Relaxed point defects in Y2Ir2Si (C2/c)

Each is one defect in a periodic cell, named by the atoms that it adds and removes. Nearby atoms may have rearranged, and its site needn't be the most stable one. Unless it was free, the lattice is the bulk crystal's, which may come from another functional.

One interstitial N atom (Ir8NSi4Y8), relaxed in r2SCAN with the lattice free:
21
Lattice="-4.8867 2.7991 0.002 1.5541 -5.6037 -7.2827 -1.5659 -5.6132 7.2877" pbc="T T T"
N -3.518 -3.315 -5.002
Y -0.444 -4.859 -4.783
Y -2.882 -3.466 -2.732
Si 0.321 -3.442 -1.872
Si -4.411 -6.16 -1.778
Y -1.218 -6.325 -1.109
Y -1.166 -0.758 -1.094
Ir -1.223 -9.13 -0.076
Ir -3.479 0.674 -0.075
Ir -3.619 -4.741 0.007
Ir -1.264 -3.443 -0.008
Y -3.699 -2.006 1.049
Y -3.677 -7.628 1.154
Si -5.259 -4.958 1.781
Si -5.213 0.591 1.847
Y -2.03 -4.808 2.535
Ir -1.954 -7.594 3.595
Ir -4.362 -6.2 3.73
Ir -2.165 -2.193 3.682
Ir -4.439 -0.783 3.669
Y -4.404 -3.561 4.704

One interstitial F atom (FIr32Si16Y32), relaxed in r2SCAN with the lattice free:
81
Lattice="-1.5716 10.999 7.3335 3.1102 0.0463 -14.7445 -11.3195 -0.0083 7.3746" pbc="T T T"
Y 1.087 0.779 -12.136
Ir 1.128 3.556 -11.134
Y -1.344 2.076 -9.956
Si 1.922 7.71 -9.258
Si 1.918 2.206 -9.197
Y -4.578 2.05 -8.461
Y 0.337 4.815 -8.513
Ir 0.295 2.082 -7.395
Ir -2.082 6.311 -7.355
Ir 0.302 7.558 -7.433
Ir -2.104 0.828 -7.326
Y -2.092 3.563 -6.292
Y -6.924 0.727 -6.235
Si -3.712 0.628 -5.501
Si -3.714 6.142 -5.541
Y -0.45 0.815 -4.772
Y -5.312 3.503 -4.777
Y -0.468 6.298 -4.791
Ir -0.471 9.029 -3.785
Ir -5.343 0.751 -3.68
Ir -0.479 3.551 -3.729
Ir -2.872 4.806 -3.669
Ir -5.369 6.29 -3.742
Ir -2.881 10.329 -3.701
Ir -7.738 1.945 -3.555
Y -2.871 2.036 -2.569
Y -7.753 4.779 -2.608
Y -2.905 7.591 -2.609
Si -4.495 4.949 -1.856
Si 0.362 7.666 -1.879
Si -4.527 10.501 -1.894
Si 0.339 2.198 -1.848
Y -1.283 10.327 -1.179
Y -6.09 2.018 -1.052
Y -1.265 4.836 -1.148
Y -6.135 7.548 -1.13
Ir -1.366 7.796 -0.127
Ir -6.135 10.299 -0.075
Ir -1.242 2.027 -0.006
Ir -8.525 3.544 0.034
Ir -6.139 4.768 -0.047
Ir -3.73 6.356 -0.002
Ir -8.525 9.018 0.001
Ir -3.634 0.78 0.055
F -0.695 5.517 0.952
Y -8.557 0.774 1.11
Y -3.647 3.52 1.097
Y -8.545 6.277 1.095
Y -3.648 9.087 1.051
Si -5.287 0.627 1.839
Si -5.271 6.112 1.831
Si -10.146 8.876 1.812
Si -10.143 3.391 1.853
Y -2.02 6.312 2.544
Y -6.897 3.526 2.578
Y -6.878 9.019 2.562
Ir -6.914 0.782 3.642
Ir -6.897 6.27 3.622
Ir -2.044 9.041 3.628
Ir -9.315 2.036 3.743
Ir -4.392 4.775 3.704
Ir -9.291 7.532 3.69
Ir -4.417 10.282 3.705
Y -9.332 4.773 4.778
Y -4.434 7.521 4.773
Y -9.328 10.246 4.784
Si -6.043 4.92 5.504
Si -6.037 10.411 5.517
Y -7.659 7.506 6.227
Y -2.783 10.274 6.243
Ir -7.666 4.753 7.316
Ir -7.681 10.246 7.307
Ir -10.012 3.385 7.425
Ir -10.08 8.975 7.374
Y -5.228 9.007 8.435
Y -9.966 6.258 8.473
Si -11.701 8.944 9.2
Si -11.604 3.105 9.284
Y -8.464 9.031 9.926
Ir -10.875 7.53 11.065
Y -10.884 10.264 12.11

One interstitial C atom (CIr32Si16Y32), relaxed in r2SCAN with the lattice free:
81
Lattice="1.5308 11.039 -7.3335 3.1477 -0.0314 -14.6962 -11.3332 0.0541 7.3768" pbc="T T T"
Ir 2.65 9.019 -18.43
Ir 0.255 10.273 -18.312
Si 3.466 7.619 -16.591
Si -1.4 10.442 -16.531
Y 1.903 4.73 -15.801
Y 1.887 10.279 -15.749
Ir 1.898 7.469 -14.756
Ir 1.864 1.974 -14.741
Ir -3.045 10.278 -14.744
Ir -0.512 6.287 -14.642
Y -0.553 3.513 -13.607
Y -0.477 9.076 -13.547
Si 2.732 3.309 -12.877
Si -2.158 6.128 -12.865
Si -7.005 8.929 -12.867
C 2.337 10.306 -12.414
Y 1.105 0.745 -12.128
Y -3.81 3.499 -12.131
Y 1.121 6.26 -12.12
Y -3.775 9.027 -12.146
Ir 1.089 3.49 -11.092
Ir -3.782 6.276 -11.073
Ir 1.12 9.027 -11.11
Ir -1.314 4.761 -10.995
Ir -6.19 7.57 -10.971
Ir -1.404 10.28 -10.937
Y -1.278 7.524 -9.956
Y -6.24 10.321 -9.992
Y -1.311 2.005 -9.931
Y -6.17 4.8 -9.894
Si 1.921 2.13 -9.184
Si -2.929 4.942 -9.189
Si 1.849 7.659 -9.23
Si -2.991 10.492 -9.149
Y -4.56 2.004 -8.46
Y 0.318 4.756 -8.466
Y -4.501 7.516 -8.463
Y 0.311 10.286 -8.528
Ir 0.259 2.075 -7.407
Ir -4.564 4.763 -7.38
Ir 0.281 7.525 -7.373
Ir -6.829 8.953 -7.417
Ir -4.602 10.25 -7.381
Ir -2.12 0.785 -7.336
Ir -6.961 3.494 -7.283
Ir -2.089 6.296 -7.302
Y -2.131 3.578 -6.283
Y -6.993 0.746 -6.245
Y -6.92 6.238 -6.226
Y -2.105 9.06 -6.247
Si -8.389 8.728 -5.582
Si -3.749 0.584 -5.524
Si 1.137 3.422 -5.531
Si -3.735 6.135 -5.494
Y -5.342 3.501 -4.763
Y -0.451 6.292 -4.76
Y -0.658 0.923 -4.749
Y -5.307 8.987 -4.748
Ir -5.377 0.777 -3.703
Ir -0.472 3.579 -3.699
Ir -5.358 6.254 -3.667
Ir -7.764 2.041 -3.607
Ir -2.885 4.768 -3.627
Ir -7.783 7.504 -3.583
Y -7.805 10.388 -2.707
Y -2.879 7.542 -2.57
Y -2.976 2.05 -2.525
Y -7.762 4.759 -2.544
Si 0.344 2.159 -1.851
Si -4.488 4.93 -1.8
Y -6.116 7.568 -1.088
Y -6.227 1.974 -0.989
Ir -3.653 0.78 0.049
Ir -8.568 3.553 0.05
Ir -6.143 4.787 -0.031
Ir -8.542 9.076 -0.034
Y -8.576 6.331 1.102
Y -8.788 0.658 1.289
Si -5.296 0.583 1.823
Ir -6.902 0.778 3.61
Ir -9.312 2.201 3.759

One interstitial Cl atom (ClIr32Si16Y32), relaxed in r2SCAN with the lattice free:
81
Lattice="-1.5197 11.0617 7.4112 3.1212 0.0125 -14.8243 -11.3032 -0.0429 7.4264" pbc="T T T"
Y 1.15 0.77 -12.218
Ir 1.119 3.559 -11.182
Y -1.317 2.033 -10.039
Si 1.914 2.162 -9.302
Si 1.961 7.766 -9.25
Y -4.546 2.015 -8.506
Y 0.319 4.765 -8.5
Ir 0.312 2.03 -7.456
Ir -2.072 0.855 -7.398
Ir 0.415 7.549 -7.372
Ir -2.089 6.266 -7.228
Y -6.919 0.749 -6.272
Y -2.09 3.543 -6.292
Si -3.699 0.63 -5.558
Si -3.783 6.13 -5.519
Y -0.455 0.842 -4.782
Y -5.309 3.498 -4.786
Y -0.406 6.316 -4.769
Ir -0.437 3.574 -3.752
Ir -0.419 9.077 -3.753
Ir -5.329 0.685 -3.722
Ir -7.724 1.958 -3.652
Ir -2.836 4.812 -3.67
Ir -5.349 6.289 -3.711
Ir -2.822 10.316 -3.693
Y -2.833 2.02 -2.551
Y -7.797 4.743 -2.63
Y -2.861 7.589 -2.597
Si -4.461 4.941 -1.89
Si -4.445 10.497 -1.865
Si 0.399 7.726 -1.849
Y -1.086 10.377 -1.243
Y -6.097 1.952 -1.128
Y -1.204 4.798 -1.129
Y -6.087 7.513 -1.072
Ir -6.101 4.65 -0.155
Ir -1.225 2.046 -0.021
Ir -8.505 3.447 0.001
Ir -3.614 6.231 0.012
Ir -1.272 7.535 -0.032
Ir -6.065 10.331 -0.034
Ir -3.656 0.739 0.095
Ir -8.434 9.028 0.074
Y -3.453 9.267 0.795
Y -8.533 0.703 1.099
Y -3.592 3.485 1.107
Y -8.493 6.199 1.129
Si -10.114 3.316 1.849
Si -5.383 5.759 1.787
Si -5.301 0.554 1.854
Si -10.056 8.886 1.892
Si -0.365 8.864 1.862
Y -6.935 3.4 2.562
Y -6.916 9.023 2.589
Y -2.156 6.355 2.682
Cl -4.48 8.068 2.755
Ir -6.911 0.705 3.661
Ir -6.935 6.134 3.696
Ir -1.856 9.21 3.716
Ir -9.285 1.995 3.759
Ir -4.456 4.699 3.761
Ir -9.254 7.519 3.776
Ir -4.245 10.506 3.783
Y -9.249 4.752 4.817
Y -9.213 10.254 4.825
Y -4.437 7.559 5.256
Si -10.888 2.205 5.586
Si -6.001 4.935 5.622
Si -5.935 10.432 5.581
Y -2.723 10.39 6.334
Y -7.703 7.501 6.384
Ir -7.672 4.763 7.398
Ir -7.642 10.277 7.373
Ir -10.059 3.508 7.484
Ir -10.076 9.015 7.471
Y -5.16 9.052 8.538
Y -10.147 6.23 8.577
Si -11.66 3.321 9.298
Y -8.436 9.018 9.979
Ir -10.836 7.467 11.187
Y -10.836 10.292 12.232

One interstitial O atom (Ir32OSi16Y32), relaxed in r2SCAN with the lattice free:
81
Lattice="1.5582 10.9903 -7.3494 3.1214 -0.0152 -14.7205 -11.3349 0.0099 7.3681" pbc="T T T"
Si 4.266 8.814 -20.253
Ir 2.634 8.963 -18.447
Ir 0.29 10.211 -18.374
Si 3.51 7.649 -16.563
Si -1.346 10.373 -16.552
Y 1.902 4.728 -15.82
Y 1.882 10.234 -15.81
Ir 1.874 7.476 -14.76
Ir -3.008 10.238 -14.754
Ir 1.877 1.997 -14.748
Ir -0.516 6.22 -14.681
Y -0.527 3.514 -13.607
Y -0.546 8.97 -13.64
Si -2.141 6.097 -12.872
Si 2.731 8.81 -12.879
Y 1.109 0.729 -12.165
Y -3.787 8.973 -12.163
Y -3.764 3.485 -12.126
Y 1.104 6.256 -12.117
Ir 1.109 3.492 -11.085
Ir -3.779 6.202 -11.089
Ir 1.098 9.018 -11.081
Ir -1.2 10.302 -11.057
Ir -1.291 4.733 -11.008
Ir -6.181 7.503 -10.997
Y -1.31 1.97 -9.93
Y -6.199 4.742 -9.949
Y -1.343 7.505 -9.883
Y -6.247 10.259 -9.944
Si 1.932 2.145 -9.21
Si -2.947 4.843 -9.208
Si -2.887 10.441 -9.147
O -2.786 8.744 -8.725
Y -4.54 1.989 -8.458
Y 0.315 4.729 -8.466
Y -4.592 7.474 -8.476
Y 0.385 10.287 -8.442
Ir 0.321 2 -7.389
Ir -4.587 4.743 -7.391
Ir 0.355 7.463 -7.414
Ir -2.087 0.718 -7.287
Ir -6.965 3.495 -7.314
Ir -2.058 6.089 -7.28
Ir -6.98 9.012 -7.311
Ir -4.734 10.412 -7.287
Y -2.115 8.942 -6.398
Y -6.993 6.246 -6.252
Y -6.965 0.754 -6.237
Y -2.083 3.477 -6.239
Si -3.777 0.623 -5.524
Si -8.587 3.346 -5.505
Si -3.742 6.1 -5.522
Y -0.409 0.768 -4.78
Y -5.33 3.485 -4.773
Y -0.457 6.249 -4.789
Y -5.305 8.984 -4.76
Ir -5.37 0.64 -3.66
Ir -0.459 3.496 -3.703
Ir -5.362 6.233 -3.709
Ir -7.746 1.984 -3.627
Ir -2.858 4.756 -3.638
Ir -7.743 7.493 -3.635
Y -2.851 1.991 -2.576
Y -7.773 4.741 -2.586
Y -2.88 7.481 -2.574
Y -7.742 10.242 -2.565
Si -4.501 4.893 -1.837
Si -9.374 7.664 -1.846
Y -6.128 2.015 -1.106
Y -6.124 7.489 -1.094
Ir -3.647 0.745 0.036
Ir -8.529 3.509 0.038
Ir -6.142 4.763 -0.027
Ir -8.532 8.999 0.046
Y -8.546 0.783 1.108
Y -8.555 6.241 1.108
Si -5.217 0.631 1.876
Si -10.15 3.357 1.859
Ir -6.889 0.741 3.637
Ir -9.297 2.009 3.736
Si -10.929 2.157 5.54
